Relaxed crystal structures

AgAuSe (Cmcm), relaxed in r2SCAN:
{"group": "Cmcm", "cell": {"a": 4.632, "b": 8.323, "c": 7.409}, "sites": [["Ag", "4c", 0, 0.4752, 0.25], ["Au", "4a", 0, 0, 0], ["Se", "4c", 0, 0.8075, 0.25]]}

AgAuSe (Cmcm), relaxed in r2SCANh:
{"group": "Cmcm", "cell": {"a": 4.666, "b": 8.222, "c": 7.485}, "sites": [["Ag", "4c", 0, 0.4719, 0.25], ["Au", "4a", 0, 0, 0], ["Se", "4c", 0, 0.8094, 0.25]]}

NaAg2CuTe2 (C2/m), relaxed in r2SCAN:
{"group": "C2/m", "cell": {"a": 16.401, "b": 4.363, "c": 9.366, "beta": 119.03}, "sites": [["Na", "4i", 0.1266, 0, 0.1119], ["Ag", "4i", 0.0452, 0, 0.4019], ["Ag", "4i", 0.3194, 0, 0.5565], ["Cu", "4i", 0.4071, 0, 0.3713], ["Te", "4i", 0.2066, 0, 0.7059], ["Te", "4i", 0.4835, 0, 0.1868]]}

NaAg2CuTe2 (R3m), relaxed in r2SCAN:
{"group": "R3m", "cell": {"a": 4.464, "c": 25.312}, "sites": [["Te", "3a", 0, 0, 0], ["Te", "3a", 0, 0, 0.4928], ["Na", "3a", 0, 0, 0.7553], ["Cu", "3a", 0, 0, 0.3146], ["Ag", "3a", 0, 0, 0.8771], ["Ag", "3a", 0, 0, 0.6007]]}

NaAg2CuTe2 (C2/m), relaxed in r2SCAN:
{"group": "C2/m", "cell": {"a": 18.114, "b": 4.327, "c": 9.105, "beta": 122.95}, "sites": [["Na", "4i", 0.125, 0, 0.0839], ["Cu", "4i", 0.0804, 0, 0.4038], ["Ag", "4i", 0.3097, 0, 0.551], ["Ag", "4i", 0.4079, 0, 0.3798], ["Te", "4i", 0.2191, 0, 0.7237], ["Te", "4i", 0.5006, 0, 0.2176]]}

Na3AgSe2 (Ibam), relaxed in r2SCAN:
{"group": "Ibam", "cell": {"a": 6.683, "b": 13.029, "c": 7.175}, "sites": [["Na", "4a", 0, 0, 0.25], ["Na", "8g", 0, 0.2687, 0.25], ["Ag", "4d", 0.5, 0, 0], ["Se", "8j", 0.2282, 0.1317, 0]]}

Na3AgSe2 (Ibam), relaxed in r2SCAN:
{"group": "Ibam", "cell": {"a": 6.665, "b": 13.291, "c": 6.643}, "sites": [["Na", "4a", 0, 0, 0.25], ["Na", "8g", 0, 0.2532, 0.25], ["Ag", "4b", 0.5, 0, 0.25], ["Se", "8j", 0.257, 0.1214, 0]]}
